Relaxed structures: P-6m2 NbN(10-10) on Cmcm BaPd(010)

5 cells of NbN(10-10) on 2 of BaPd(010), with [2-423] along [10-1]; the film is strained by −0.6% and −3.7% in the plane and +1.2% along its normal. The learned potential PET-MAD placed the film on the substrate, for up to three pairs of terminations. DFT then relaxed up to 6 Å on each side of the interface, with the rest of the substrate held and the rest of the film rigid, and the same atoms of each slab alone.

The interface (8 Ba, 25 N, 25 Nb and 8 Pd atoms), relaxed in r2SCAN+rVV10:
66
Lattice="4.3947 4.611 0 -4.3947 4.611 0 0 0 35.84" pbc="T T F"
Ba -2.197 5.771 6.507
Ba 2.198 5.771 6.507
Pd -0.003 3.467 7.487
Pd -0.003 8.078 7.487
Pd 0.003 1.16 8.988
Pd 0.003 5.771 8.988
Ba -2.2 3.462 9.826
Ba 2.195 3.462 9.826
Ba 0.009 1.155 12.349
Ba 0.01 5.765 12.341
Pd -2.188 3.463 13.155
Pd 2.207 3.456 13.158
Pd 2.18 5.774 14.538
Pd -2.145 5.757 14.553
Ba 0.035 3.416 15.777
Ba 0.009 8.117 15.763
N 1.885 3.343 18.293
N -0.739 4.247 18.322
N -3.406 5.157 18.324
N 0.139 7.039 18.321
N 2.788 6.122 18.353
Nb -2.497 3.338 19.043
Nb 1.017 5.189 19.012
Nb -1.628 6.101 18.983
Nb 0.136 2.403 19.063
Nb 3.641 4.265 19.059
N 1.458 1.951 20.749
N -0.306 5.645 20.738
N -1.183 2.879 20.767
N 2.327 4.721 20.756
N 0.573 8.409 20.763
Nb -0.304 1.032 21.631
Nb 0.575 3.802 21.627
Nb -2.06 4.724 21.622
Nb 1.45 6.564 21.625
Nb -1.185 7.483 21.622
N 1.893 3.338 23.343
N -0.744 4.261 23.343
N -3.381 5.183 23.343
N 2.771 6.105 23.343
N 0.135 7.027 23.343
Nb 0.134 2.415 24.215
Nb -2.503 3.337 24.215
Nb 3.65 4.259 24.215
Nb 1.013 5.181 24.215
Nb -1.624 6.104 24.215
N 1.451 1.954 25.932
N -1.186 2.876 25.932
N 2.329 4.72 25.932
N -0.307 5.642 25.932
N 0.572 8.409 25.932
Nb -0.307 1.031 26.807
Nb 0.572 3.798 26.807
Nb -2.065 4.72 26.807
Nb 1.451 6.564 26.807
Nb -1.186 7.486 26.807
N 1.889 3.337 28.497
N -0.748 4.259 28.497
N -3.384 5.181 28.497
N 2.768 6.104 28.497
N 0.131 7.026 28.497
Nb 0.133 2.415 29.385
Nb -2.504 3.337 29.385
Nb 3.648 4.26 29.385
Nb 1.012 5.182 29.385
Nb -1.625 6.104 29.385

The strained slab of P-6m2 NbN(10-10) alone (25 N and 25 Nb atoms), relaxed in r2SCAN+rVV10:
50
Lattice="4.3947 4.611 0 -4.3947 4.611 0 0 0 25.6" pbc="T T F"
N 1.9 3.342 7.281
N -0.737 4.264 7.281
N -3.374 5.186 7.281
N 2.779 6.108 7.281
N 0.142 7.03 7.281
Nb 0.142 2.42 7.911
Nb -2.495 3.343 7.911
Nb 3.658 4.265 7.911
Nb 1.021 5.187 7.911
Nb -1.616 6.109 7.911
N 1.461 1.96 9.672
N -1.176 2.883 9.672
N 2.34 4.727 9.672
N -0.297 5.649 9.672
N 0.582 8.416 9.672
Nb -0.297 1.038 10.542
Nb 0.582 3.805 10.542
Nb -2.055 4.727 10.542
Nb 1.461 6.571 10.542
Nb -1.176 7.493 10.542
N 1.902 3.346 12.269
N -0.735 4.268 12.269
N -3.372 5.19 12.269
N 2.78 6.112 12.269
N 0.144 7.035 12.269
Nb 0.143 2.422 13.141
Nb -2.494 3.344 13.141
Nb 3.659 4.267 13.141
Nb 1.022 5.189 13.141
Nb -1.615 6.111 13.141
N 1.46 1.961 14.858
N -1.177 2.883 14.858
N 2.339 4.728 14.858
N -0.298 5.65 14.858
N 0.581 8.416 14.858
Nb -0.298 1.039 15.733
Nb 0.581 3.805 15.733
Nb -2.056 4.727 15.733
Nb 1.46 6.572 15.733
Nb -1.177 7.494 15.733
N 1.898 3.344 17.423
N -0.738 4.267 17.423
N -3.375 5.189 17.423
N 2.777 6.111 17.423
N 0.141 7.033 17.423
Nb 0.142 2.422 18.311
Nb -2.495 3.345 18.311
Nb 3.658 4.267 18.311
Nb 1.021 5.189 18.311
Nb -1.616 6.111 18.311
